Relaxed surfaces of SrNiO3 (Pnma)

Miller indices refer to the conventional cell with roughly a = 4.8 Å, b = 5.4 Å, c = 9.3 Å. A slab's termination, or an adsorbate's site, needn't be the most stable one. Unless it was free, the lattice is the bulk crystal's, which may come from another functional.

A (210) slab (20 Ni, 60 O and 20 Sr atoms), relaxed in r2SCAN+U with the first 40 atoms held:
100
Lattice="9.227 0 0 0 11.8376 0 0 0 26.1613" pbc="T T F"
Ni 2.308 0.925 10.991
Ni 2.305 6.843 10.991
Ni 6.922 4.003 11.257
Ni 6.919 9.922 11.257
O 1.595 2.545 11.604
O 3.018 8.464 11.604
Sr 8.45 1.225 11.664
Sr 5.39 7.144 11.664
O 7.632 5.613 11.846
O 6.209 11.532 11.846
O 3.727 1.424 12.11
O 0.886 7.343 12.11
O 5.5 4.488 12.344
O 8.341 10.407 12.344
O 1.595 0.3 12.607
O 3.018 6.218 12.607
Sr 0.777 4.688 12.79
Sr 3.837 10.606 12.79
O 7.632 3.368 12.85
O 6.209 9.286 12.85
Ni 2.305 1.91 13.196
Ni 2.308 7.829 13.196
Ni 6.919 4.988 13.462
Ni 6.922 10.907 13.462
O 3.018 3.531 13.809
O 1.595 9.45 13.809
Sr 5.39 2.211 13.869
Sr 8.45 8.13 13.869
O 7.632 0.68 14.051
O 6.209 6.599 14.051
O 0.886 2.41 14.315
O 3.727 8.329 14.315
O 8.341 5.474 14.549
O 5.5 11.393 14.549
O 3.018 1.285 14.812
O 1.595 7.204 14.812
Sr 3.837 5.673 14.995
Sr 0.777 11.592 14.995
O 6.209 4.353 15.055
O 7.632 10.272 15.055
O 6.08 2.153 7.725
O 7.761 8.072 7.725
O 0.742 5.134 7.941
O 3.872 11.053 7.941
O 7.33 1.556 8.093
O 6.511 7.475 8.093
O 2.991 4.169 8.395
O 1.623 10.088 8.395
Sr 1.055 2.767 8.54
Sr 3.558 8.685 8.54
Ni 2.173 5.634 8.839
Ni 2.441 11.552 8.839
Ni 6.94 3.064 9.045
Ni 6.901 8.983 9.045
Sr 5.415 0.249 9.402
O 3.095 1.491 9.416
Sr 8.426 6.168 9.402
O 1.519 7.409 9.416
O 6.222 4.63 9.663
O 7.618 10.549 9.663
O 0.91 0.457 9.884
O 3.704 6.376 9.884
O 8.362 3.501 10.133
O 5.479 9.42 10.133
O 1.607 5.211 10.477
O 3.006 11.13 10.477
O 6.24 2.378 10.585
Sr 3.9 3.732 10.559
O 7.6 8.296 10.585
Sr 0.713 9.651 10.559
Ni 2.291 2.875 15.404
Ni 2.323 8.794 15.404
Ni 6.89 0.037 15.701
Ni 6.951 5.956 15.701
Sr 8.433 3.128 15.914
Sr 5.407 9.047 15.914
O 1.524 4.484 16.075
O 3.089 10.403 16.075
O 6.16 1.67 16.19
O 7.68 7.589 16.19
O 3.711 3.359 16.557
O 0.902 9.277 16.557
O 8.276 0.591 16.816
O 5.565 6.51 16.816
O 1.573 2.204 16.98
O 3.04 8.123 16.98
Sr 3.815 0.774 17.212
Sr 0.798 6.693 17.212
O 7.674 5.196 17.269
O 6.166 11.115 17.269
Ni 2.271 3.809 17.614
Ni 2.343 9.728 17.614
Ni 6.777 1.24 17.838
Ni 7.064 7.159 17.838
Sr 5.338 4.34 18.088
Sr 8.502 10.259 18.088
O 2.896 5.121 18.482
O 1.718 11.04 18.482
O 5.528 1.973 18.75
O 8.313 7.892 18.75

A (110) slab (12 Ni, 36 O and 12 Sr atoms), relaxed in r2SCAN+U:
60
Lattice="7.2478 0 0 0 9.227 0 0 0 27.2952" pbc="T T F"
O 5.551 0.69 7.946
O 3.003 1.475 8.72
Ni 4.842 2.152 8.674
O 6.383 2.987 8.668
Sr 0.524 1.11 9.003
Sr 4.103 8.478 9.177
O 1.8 7.233 9.282
O 3.955 3.653 9.54
O 5.664 6.346 9.723
Ni 0.157 6.985 9.683
O 4.808 1.526 10.356
Ni 3.107 2.273 10.38
O 1.398 3.045 10.501
O 6.659 8.379 10.524
Sr 6.183 3.866 10.877
Sr 2.727 5.311 10.918
O 2.253 0.874 11.325
O 0.274 6.222 11.298
Ni 5.766 6.983 11.464
O 4.066 7.69 11.556
O 3.218 3.012 12.137
Ni 1.496 2.326 12.2
O 6.999 1.632 12.309
O 4.979 5.565 12.342
Sr 4.607 0.828 12.796
Sr 1.035 8.499 12.761
O 0.691 3.763 13.113
O 5.898 7.677 13.192
O 2.451 6.237 13.342
Ni 4.158 6.967 13.287
O 1.587 1.623 13.953
Ni 7.128 2.354 14.008
O 5.388 3.063 14.103
O 3.347 8.377 14.183
Sr 3.004 3.885 14.534
Sr 6.679 5.442 14.499
O 6.307 0.951 14.953
O 4.287 6.245 14.986
Ni 2.543 6.939 15.095
O 0.82 7.626 15.158
O 7.22 3.076 15.739
Ni 5.521 2.37 15.831
O 3.764 1.609 15.998
O 1.785 5.487 15.97
Sr 1.311 0.697 16.377
Sr 5.103 8.479 16.418
O 4.627 3.766 16.771
O 2.64 7.659 16.795
O 6.478 6.14 16.939
Ni 0.931 6.887 16.915
O 5.622 1.732 17.572
Ni 3.881 2.372 17.612
O 0.083 8.266 17.755
O 2.238 2.619 18.013
Sr 7.183 3.865 18.118
Sr 3.514 5.724 18.292
O 1.035 6.088 18.576
Ni 6.444 6.766 18.621
O 4.903 7.601 18.628
O 5.735 5.303 19.349

A (213) slab (24 Ni, 72 O and 24 Sr atoms), relaxed in r2SCAN+U:
120
Lattice="11.7333 0 0 2.9887 11.4541 0 0 0 27.2589" pbc="T T F"
O 13.868 9.962 7.823
O 3.275 6.056 7.935
O 2.026 3.993 8.669
Ni 1.705 5.713 8.696
O 4.485 10.505 8.654
Ni 14.643 11.269 8.671
O 9.987 0.827 8.776
O 12.819 7.531 8.766
Sr 3.593 8.234 8.896
Sr 4.319 4.185 9.089
Sr 11.925 9.884 9.243
O 7.56 4.834 9.32
O 9.691 11.163 9.319
Sr 8.164 2.359 9.373
O 0.56 1.366 9.59
O 11.707 5.467 9.557
Ni 5.355 0.716 9.683
O 3.761 1.634 9.716
Ni 6.887 6.378 9.697
O 6.406 8.16 9.71
O 14.146 10.846 10.348
Ni 10.698 1.185 10.431
O 2.166 6.085 10.379
Ni 12.269 6.976 10.407
O 5.955 2.261 10.469
O 10.231 3.01 10.544
O 5.284 6.154 10.486
O 10.61 7.882 10.49
Sr 1.086 3.468 10.802
Sr 5.107 11.216 10.839
Sr 9.666 5.426 11.02
Sr 8.565 9.237 11.041
O 4.826 0.188 11.348
O 7.509 6.764 11.346
O 9.039 1.006 11.366
Ni 4.328 2.02 11.438
Ni 5.825 7.709 11.423
O 12.842 8.512 11.368
O 3.836 3.797 11.518
O 4.227 8.61 11.47
O 11.316 1.538 12.183
Ni 9.725 2.486 12.25
O 11.741 6.455 12.174
Ni 11.237 8.229 12.222
O 2.724 1.771 12.317
O 8.113 3.444 12.301
O 6.431 9.202 12.331
O 10.712 10.038 12.31
Sr 6.047 4.793 12.704
Sr 2.617 6.712 12.718
Sr 13.345 10.534 12.784
Sr 7.009 0.989 12.857
O 5.299 7.182 13.143
O 9.591 7.99 13.114
O 4.951 2.36 13.182
Ni 3.311 3.285 13.242
O 10.351 4.005 13.162
Ni 4.797 8.989 13.218
O 1.7 4.184 13.294
O 4.315 10.781 13.28
O 9.209 1.998 13.979
Ni 8.727 3.79 14.041
O 11.824 8.595 13.965
Ni 10.213 9.494 14.017
O 3.933 4.789 14.145
O 8.225 5.597 14.115
O 3.173 8.774 14.097
O 8.573 10.42 14.077
Sr 3.526 0.336 14.402
Sr 11.912 2.245 14.475
Sr 10.907 6.067 14.541
Sr 7.477 7.986 14.555
O 2.812 2.741 14.948
O 7.093 3.577 14.928
O 10.8 11.008 14.942
Ni 2.287 4.55 15.037
O 5.411 9.335 14.958
Ni 3.799 10.293 15.009
O 1.782 6.325 15.085
O 13.941 11.242 15.076
O 9.688 8.982 15.741
O 9.297 4.17 15.789
Ni 7.699 5.07 15.836
Ni 9.196 10.759 15.821
O 1.497 0.319 15.892
O 5.709 1.137 15.911
O 12.416 4.268 15.891
O 6.015 6.016 15.913
Sr 4.959 3.542 16.218
Sr 3.858 7.354 16.239
Sr 8.417 1.563 16.42
Sr 12.438 9.311 16.457
O 3.293 9.769 16.715
Ni 11.571 0.14 16.828
O 2.914 4.898 16.769
O 8.24 6.625 16.773
O 7.569 10.519 16.79
O 11.111 1.933 16.911
Ni 12.988 5.804 16.852
O 11.358 6.694 16.88
O 7.118 4.619 17.549
O 9.763 11.145 17.543
Ni 5.18 0.609 17.576
Ni 6.637 6.401 17.562
O 13.55 7.312 17.702
O 12.964 11.413 17.669
O 3.833 1.616 17.94
O 5.964 7.945 17.939
Sr 5.36 10.42 17.886
Sr 1.599 2.896 18.016
Sr 9.205 8.595 18.17
Sr 9.931 4.545 18.363
O 0.548 0.498 18.483
O 12.438 5.248 18.493
Ni 10.615 1.51 18.588
O 9.038 2.274 18.605
Ni 11.818 7.066 18.563
O 11.498 8.786 18.59
O 10.249 6.723 19.324
O 11.389 2.817 19.436

A (122) slab (20 Ni, 60 O and 20 Sr atoms), relaxed in r2SCAN+U:
100
Lattice="10.6929 0 0 2.7307 10.7271 0 0 0 25.7279" pbc="T T F"
O 6.671 8.842 7.663
O 2.601 7.289 7.816
O 10.74 7.296 7.814
Ni 12.009 5.815 7.983
Sr 3.877 9.397 8.002
Sr 9.455 9.402 8.004
O 2.55 4.575 8.102
O 10.753 4.607 8.109
O 12.012 9.755 8.109
Ni 6.657 7.185 8.476
O 6.645 5.5 8.834
Ni 12.016 8.067 8.892
O 5.195 0.025 9.377
O 2.695 0.051 9.36
O 5.413 7.961 9.533
O 7.896 7.953 9.548
Ni 6.664 9.418 9.454
Sr 1.302 3.051 9.633
Sr 3.917 5.829 9.592
Sr 9.418 5.905 9.635
O 12.016 6.379 9.69
O 8.003 0.937 9.811
O 10.527 0.934 9.812
O 3.995 2.606 9.791
Ni 12.002 10.285 9.889
Sr 6.646 3.094 9.969
O 2.559 8.908 10.069
O 10.762 8.893 10.061
O 9.246 3.443 10.22
Ni 3.953 0.884 10.492
Ni 9.269 1.72 10.935
O 6.654 9.877 11.262
O 2.719 4.431 11.477
O 5.192 4.448 11.499
Ni 3.95 3.055 11.588
O 9.267 0.029 11.71
O 5.176 1.637 11.682
O 2.721 1.657 11.652
Sr 3.954 10.324 11.665
Sr 9.337 10.305 11.696
O 8.023 5.307 11.9
O 10.495 5.31 11.937
O 3.944 6.942 11.9
Ni 9.258 3.892 12.016
Sr 6.607 7.424 11.998
O 8.023 2.508 12.116
O 10.486 2.508 12.12
Sr 11.946 7.489 12.067
O 9.26 7.797 12.311
Ni 3.939 5.238 12.657
Ni 9.254 6.082 13.071
O 3.934 3.523 13.417
O 2.708 8.812 13.608
O 5.171 8.811 13.612
Sr 1.248 3.831 13.661
Sr 6.586 3.896 13.729
Ni 3.935 7.427 13.712
O 9.25 4.378 13.828
O 2.699 6.01 13.791
O 5.17 6.013 13.828
O 1.195 0.563 14.018
Sr 3.857 1.015 14.032
O 8.017 9.682 14.046
Sr 9.239 0.996 14.062
Ni 9.244 8.265 14.14
O 10.473 9.663 14.076
O 8.002 6.872 14.229
O 10.474 6.888 14.251
O 6.54 1.442 14.466
Ni 3.924 9.599 14.793
Ni 9.24 10.435 15.236
O 3.948 7.877 15.508
O 2.432 2.427 15.667
O 10.634 2.411 15.659
Ni 1.191 1.035 15.839
Sr 6.548 8.226 15.759
O 9.198 8.714 15.937
O 2.666 10.386 15.916
O 5.191 10.383 15.916
O 11.871 4.94 16.038
Sr 3.775 5.415 16.093
Sr 9.276 5.491 16.136
Sr 11.892 8.269 16.095
O 5.298 3.367 16.18
O 7.781 3.359 16.195
Ni 6.53 1.902 16.274
O 7.767 0.541 16.368
O 5.268 0.568 16.351
Ni 1.178 3.252 16.836
O 6.548 5.82 16.893
Ni 6.536 4.134 17.252
O 1.182 1.565 17.619
O 2.441 6.713 17.619
O 10.644 6.744 17.626
Sr 3.739 1.918 17.724
Sr 9.316 1.923 17.726
Ni 11.877 5.504 17.745
O 2.454 4.024 17.914
O 10.593 4.031 17.911
O 6.523 2.478 18.065
